Relaxed surfaces of TiAlNi2 (Fm-3m)

Miller indices refer to the conventional cell with roughly a = 5.8 Å. A slab's termination, or an adsorbate's site, needn't be the most stable one. Unless it was free, the lattice is the bulk crystal's, which may come from another functional.

A (110) slab (4 Al, 8 Ni and 4 Ti atoms), relaxed in RPBE:
16
Lattice="4.2054 0 0 0 5.9473 0 0 0 21.008" pbc="T T F"
Ti 0 0 7.316
Al 0 2.974 7.349
Ni 2.103 1.512 7.496
Ni 2.103 4.435 7.496
Ni 0 1.421 9.407
Ni 0 4.527 9.407
Al 2.103 0 9.478
Ti 2.103 2.974 9.454
Al 0 2.974 11.53
Ti 0 0 11.555
Ni 2.103 1.553 11.601
Ni 2.103 4.394 11.601
Ni 0 1.461 13.512
Ni 0 4.486 13.512
Al 2.103 0 13.659
Ti 2.103 2.974 13.692

A (110) slab with H added as an adsorbate (8 Al, 1 H, 16 Ni and 8 Ti atoms), relaxed in RPBE with the first 16 atoms held:
33
Lattice="4.2054 5.9473 0 -4.2054 5.9473 0 0 0 21.008" pbc="T T F"
Ti 0 0 6.066
Al 0 2.974 6.099
Ti 0 5.947 6.066
Al 0 8.921 6.099
Ni -2.103 4.435 6.246
Ni 2.103 4.435 6.246
Ni -2.103 7.46 6.246
Ni 2.103 7.46 6.246
Ni 0 1.421 8.157
Ti -2.103 2.974 8.204
Ti 2.103 2.974 8.204
Ni 0 4.527 8.157
Al -2.103 5.947 8.228
Al 2.103 5.947 8.228
Ni 0 7.368 8.157
Ni 0 10.474 8.157
Al 0 2.974 10.24
Ti 0 5.955 10.309
Al 0 8.921 10.291
Ti 0 11.887 10.309
Ni -2.089 4.388 10.365
Ni 2.089 4.388 10.365
Ni -2.117 7.507 10.365
Ni 2.117 7.507 10.365
Ni 0 1.488 12.266
Ni 0 4.46 12.266
Ni 0 7.412 12.276
Ni 0 10.43 12.276
Al -2.103 5.947 12.398
Al 2.103 5.947 12.398
Ti -2.098 8.921 12.455
Ti 2.098 8.921 12.455
H 0 2.974 13.248

A (110) slab with N added as an adsorbate (8 Al, 1 N, 16 Ni and 8 Ti atoms), relaxed in RPBE with the first 16 atoms held:
33
Lattice="4.2054 5.9473 0 -4.2054 5.9473 0 0 0 21.008" pbc="T T F"
Ti 0 0 6.066
Al 0 2.974 6.099
Ti 0 5.947 6.066
Al 0 8.921 6.099
Ni -2.103 4.435 6.246
Ni 2.103 4.435 6.246
Ni -2.103 7.46 6.246
Ni 2.103 7.46 6.246
Ni 0 1.421 8.157
Ti -2.103 2.974 8.204
Ti 2.103 2.974 8.204
Ni 0 4.527 8.157
Al -2.103 5.947 8.228
Al 2.103 5.947 8.228
Ni 0 7.368 8.157
Ni 0 10.474 8.157
Al 0 2.974 10.262
Ni -2.071 4.363 10.326
Ni 2.071 4.363 10.326
Ti 0 5.987 10.29
Ni -2.135 7.531 10.326
Ni 2.135 7.531 10.326
Al 0 8.921 10.303
Ti 0 11.855 10.29
Ni 0 1.182 12.335
Ni 0 4.765 12.335
Ni 0 7.451 12.282
Ni 0 10.391 12.282
Al -2.103 5.947 12.368
Al 2.103 5.947 12.368
Ti -1.943 2.974 12.498
Ti 1.943 2.974 12.498
N 0 2.974 12.982
